Relaxed structures: Fm-3m Al(100) on I41/amd ThCl4(101)

12 cells of Al(100) on 2 of ThCl4(101), with [011] along [010]; the film is strained by +0.8% and +0.7% in the plane and −0.7% along its normal. The learned potential PET-MAD placed the film on the substrate, for up to three pairs of terminations. DFT then relaxed up to 6 Å on each side of the interface, with the rest of the substrate held and the rest of the film rigid, and the same atoms of each slab alone.

The interface (Al72Cl64Th16), relaxed in r2SCAN+rVV10:
152
Lattice="-5.1047 6.8009 0 -9.0609 -6.8009 0 0 0 48" pbc="T T F"
Cl -7.732 -5.787 7.118
Cl -5.754 1.014 7.118
Cl -11.216 -3.101 7.928
Cl -4.133 -3.101 7.928
Cl -7.538 -2.329 8.372
Cl -9.45 0.202 8.366
Cl -2.368 0.202 8.366
Cl -5.56 4.472 8.372
Th -11.407 2.068 8.957
Th -4.324 2.068 8.957
Th -9.807 -2.048 10.124
Th -7.829 4.753 10.124
Cl -11.743 -0.199 10.642
Cl -4.66 -0.199 10.642
Cl -8.559 -4.417 10.651
Cl -6.581 2.384 10.651
Cl -10.014 3.109 11.044
Cl -2.931 3.109 11.044
Cl -7.928 -0.62 11.496
Cl -0.845 -0.621 11.496
Cl -10.133 -2.289 13.063
Cl -3.05 -2.289 13.063
Cl -7.965 -5.978 13.61
Cl -5.987 0.822 13.61
Cl -6.33 -2.766 13.965
Cl -9.529 1.496 13.965
Cl -2.446 1.496 13.965
Cl -4.352 4.035 13.965
Th -8.231 -0.862 14.395
Th -1.149 -0.862 14.395
Th -6.668 -5.005 15.799
Th -4.69 1.796 15.799
Cl -8.57 -3.101 16.229
Cl -10.475 -0.562 16.229
Cl -3.393 -0.562 16.229
Cl -6.592 3.7 16.229
Cl -8.912 -6.689 16.584
Cl -6.934 0.112 16.584
Cl -4.766 -3.578 17.131
Cl -2.788 3.223 17.131
Cl -7.006 -5.259 18.682
Cl -5.028 1.542 18.682
Cl -9.943 -2.147 19.228
Cl -2.861 -2.147 19.228
Cl -6.402 -1.474 19.584
Cl -8.308 1.065 19.584
Cl -1.225 1.065 19.584
Cl -4.424 5.327 19.584
Th -5.105 -3.832 20.014
Th -3.127 2.969 20.014
Th -8.646 -1.173 21.418
Th -1.563 -1.173 21.418
Cl -7.349 -3.531 21.848
Cl -10.548 0.731 21.848
Cl -3.465 0.731 21.848
Cl -5.371 3.27 21.848
Cl -10.89 -2.858 22.203
Cl -3.808 -2.858 22.203
Cl -8.723 -6.547 22.75
Cl -6.744 0.254 22.75
Cl -8.977 -1.416 24.336
Cl -1.894 -1.417 24.335
Cl -6.835 -5.127 24.785
Cl -4.848 1.661 24.785
Cl -10.397 -4.515 25.019
Cl -12.339 -1.929 25.021
Cl -5.265 -1.93 25.014
Cl -8.415 2.296 25.028
Th -14.136 0.015 25.636
Th -7.056 0.02 25.636
Th -5.452 -4.086 26.886
Th -3.464 2.704 26.886
Cl -7.314 -2.166 27.511
Cl -9.224 0.39 27.511
Cl -2.128 0.388 27.52
Cl -5.338 4.623 27.501
Cl -12.735 1.035 27.827
Cl -5.676 1.067 27.827
Cl -10.685 -2.704 28.064
Cl -3.616 -2.685 28.066
Al -8.569 -5.533 31.05
Al -6.254 -3.846 30.998
Al -10.21 -3.269 31.013
Al -3.995 -2.113 31.01
Al -7.977 -1.567 31.035
Al -1.738 -0.443 31.036
Al -5.711 0.096 31.05
Al -9.671 0.695 31.019
Al -3.445 1.848 30.999
Al -5.143 4.1 31.017
Al -11.949 -0.984 31.052
Al -7.393 2.381 31.052
Al -8.25 -3.552 33.018
Al -5.987 -1.861 33.019
Al -9.953 -1.285 33.019
Al -3.72 -0.151 33.018
Al -7.692 0.408 33.028
Al -11.653 0.99 33.011
Al -1.464 1.55 33.02
Al -5.414 2.114 33.011
Al -9.394 2.682 33.004
Al -3.159 3.811 33.004
Al -7.124 4.382 33.018
Al -4.867 6.08 33.028
Al -8.539 -5.538 35.01
Al -6.271 -3.837 35.014
Al -10.235 -3.268 35.004
Al -4.002 -2.135 35.004
Al -7.972 -1.57 35.012
Al -11.938 -1.004 35.007
Al -1.74 -0.437 35.012
Al -5.708 0.127 35.01
Al -9.674 0.696 35.01
Al -3.441 1.83 35.014
Al -7.409 2.398 35.007
Al -5.144 4.097 35.01
Al -8.254 -3.554 37.058
Al -5.989 -1.853 37.058
Al -9.956 -1.287 37.058
Al -3.724 -0.153 37.058
Al -7.69 0.413 37.058
Al -11.657 0.98 37.058
Al -1.458 1.547 37.058
Al -5.425 2.114 37.058
Al -9.392 2.68 37.058
Al -3.16 3.814 37.058
Al -7.127 4.381 37.058
Al -4.862 6.081 37.058
Al -8.537 -5.539 39.059
Al -6.271 -3.839 39.059
Al -10.238 -3.272 39.059
Al -4.006 -2.139 39.059
Al -7.973 -1.572 39.059
Al -11.94 -1.005 39.059
Al -1.741 -0.438 39.059
Al -5.708 0.128 39.059
Al -9.675 0.695 39.059
Al -3.443 1.829 39.059
Al -7.409 2.395 39.059
Al -5.144 4.096 39.059
Al -8.254 -3.556 41.077
Al -5.989 -1.856 41.077
Al -9.956 -1.289 41.077
Al -3.724 -0.156 41.077
Al -7.69 0.411 41.077
Al -11.657 0.978 41.077
Al -1.458 1.544 41.077
Al -5.425 2.111 41.077
Al -9.392 2.678 41.077
Al -3.16 3.811 41.077
Al -7.127 4.378 41.077
Al -4.862 6.078 41.077

The strained slab of Fm-3m Al(100) alone (Al72), relaxed in r2SCAN+rVV10:
72
Lattice="-5.1047 6.8009 0 -9.0609 -6.8009 0 0 0 24" pbc="T T F"
Al -8.534 -5.537 6.975
Al -6.269 -3.837 6.975
Al -10.236 -3.27 6.975
Al -4.003 -2.137 6.975
Al -7.97 -1.57 6.975
Al -11.937 -1.003 6.975
Al -1.738 -0.436 6.975
Al -5.705 0.131 6.975
Al -9.672 0.697 6.975
Al -3.44 1.831 6.975
Al -7.407 2.397 6.975
Al -5.141 4.098 6.975
Al -8.252 -3.553 8.971
Al -5.987 -1.853 8.971
Al -9.954 -1.286 8.971
Al -3.722 -0.153 8.971
Al -7.689 0.414 8.971
Al -11.655 0.981 8.971
Al -1.457 1.548 8.971
Al -5.423 2.114 8.971
Al -9.39 2.681 8.971
Al -3.158 3.814 8.971
Al -7.125 4.381 8.971
Al -4.86 6.082 8.971
Al -8.534 -5.537 10.961
Al -6.269 -3.837 10.961
Al -10.236 -3.27 10.961
Al -4.004 -2.136 10.961
Al -7.971 -1.57 10.961
Al -11.938 -1.003 10.961
Al -1.739 -0.436 10.961
Al -5.705 0.131 10.961
Al -9.672 0.697 10.961
Al -3.44 1.831 10.961
Al -7.407 2.398 10.961
Al -5.142 4.098 10.961
Al -8.253 -3.553 13.004
Al -5.988 -1.853 13.004
Al -9.954 -1.286 13.004
Al -3.722 -0.152 13.004
Al -7.689 0.414 13.004
Al -11.656 0.981 13.004
Al -1.457 1.548 13.004
Al -5.424 2.115 13.004
Al -9.391 2.681 13.004
Al -3.159 3.815 13.004
Al -7.125 4.381 13.004
Al -4.86 6.082 13.004
Al -8.536 -5.538 15.006
Al -6.27 -3.838 15.006
Al -10.237 -3.271 15.006
Al -4.005 -2.138 15.006
Al -7.972 -1.571 15.006
Al -11.939 -1.004 15.006
Al -1.74 -0.437 15.006
Al -5.707 0.129 15.006
Al -9.673 0.696 15.006
Al -3.441 1.83 15.006
Al -7.408 2.396 15.006
Al -5.143 4.096 15.006
Al -8.253 -3.556 17.023
Al -5.988 -1.855 17.023
Al -9.954 -1.289 17.023
Al -3.722 -0.155 17.023
Al -7.689 0.412 17.023
Al -11.656 0.978 17.023
Al -1.457 1.545 17.023
Al -5.424 2.112 17.023
Al -9.391 2.679 17.023
Al -3.159 3.812 17.023
Al -7.125 4.379 17.023
Al -4.86 6.079 17.023
